Relaxed surfaces of PbHfF8 (Amm2)

Miller indices refer to the conventional cell with roughly a = 7.0 Å, b = 6.5 Å, c = 5.1 Å. A slab's termination, or an adsorbate's site, needn't be the most stable one. Unless it was free, the lattice is the bulk crystal's, which may come from another functional.

A (100) slab (16 F, 2 Hf and 2 Pb atoms), relaxed in r2SCAN+rVV10 with the first 8 atoms held:
20
Lattice="4.1175 0 0 -0.9532 4.0056 0 0 0 28.436" pbc="T T F"
Pb 0 0 12.437
F 3.065 1.819 12.437
F 1.06 3.402 12.437
F 0.996 1.261 13.977
F 2.743 3.472 14.459
Hf 0.575 0.728 15.917
F 2.677 1.224 15.917
F 0.571 2.888 15.917
F 0.321 0.406 7.062
F 2.51 1.004 8.796
F 0.395 2.675 8.796
Hf 0.473 0.598 8.919
F 2.692 3.407 10.379
F 0.959 1.214 10.916
F 2.737 3.465 17.369
F 0.994 1.258 17.86
Pb 3.153 3.991 19.384
F 3.066 1.84 19.496
F 1.08 3.408 19.496
F 0.166 0.21 21.329

A (010) slab (32 F, 4 Hf and 4 Pb atoms), relaxed in r2SCAN+rVV10:
40
Lattice="5.1047 0 0 0 6.9593 0 0 0 28.5997" pbc="T T F"
F 2.196 0 7.502
F 3.81 3.48 7.658
F 1.895 2.113 9.332
F 1.895 4.846 9.332
Pb 2.601 0 9.42
F 4.198 1.491 9.414
F 4.198 5.468 9.414
Hf 3.472 3.48 9.499
F 0.82 0 10.674
F 0.048 3.48 10.759
F 3.325 0 11.39
F 2.527 3.48 11.421
F 4.401 2.024 12.647
F 4.401 4.935 12.647
Pb 5.104 0 12.666
F 1.576 1.522 12.695
Hf 0.891 3.48 12.685
F 1.576 5.438 12.695
F 3.334 0 13.957
F 2.564 3.48 14.034
F 0.782 0 14.643
F 0.011 3.48 14.566
Pb 2.551 0 15.934
F 4.128 1.522 15.905
Hf 3.443 3.48 15.915
F 4.128 5.438 15.905
F 1.849 2.024 15.953
F 1.849 4.935 15.953
F 0.773 0 17.21
F 5.08 3.48 17.178
F 2.6 3.48 17.841
F 3.372 0 17.926
Hf 0.92 3.48 19.101
Pb 0.049 0 19.18
F 1.645 1.491 19.186
F 1.645 5.468 19.186
F 4.447 2.113 19.268
F 4.447 4.846 19.268
F 1.257 3.48 20.942
F 4.748 0 21.098

A (100) slab (24 F, 3 Hf and 3 Pb atoms), relaxed in r2SCAN+rVV10 with the first 12 atoms held:
30
Lattice="4.1175 0 0 -0.9532 4.0056 0 0 0 35.3953" pbc="T T F"
F 0.996 1.261 13.977
F 2.743 3.472 14.459
Hf 0.575 0.728 15.917
F 2.677 1.224 15.917
F 0.571 2.888 15.917
F 2.743 3.472 17.374
F 0.996 1.261 17.857
Pb 0 0 19.396
F 3.065 1.819 19.396
F 1.06 3.402 19.396
F 0.996 1.261 20.936
F 2.743 3.472 21.419
F 0.32 0.405 7.061
F 2.51 1.005 8.795
F 0.396 2.675 8.795
Hf 0.473 0.598 8.918
F 2.692 3.407 10.376
F 0.958 1.213 10.916
Pb 0 0 12.435
F 3.056 1.823 12.44
F 1.066 3.395 12.44
Hf 0.575 0.728 22.876
F 2.677 1.223 22.876
F 0.57 2.888 22.876
F 2.737 3.465 24.329
F 0.994 1.258 24.82
Pb 3.152 3.99 26.343
F 3.066 1.839 26.456
F 1.079 3.408 26.456
F 0.164 0.207 28.288
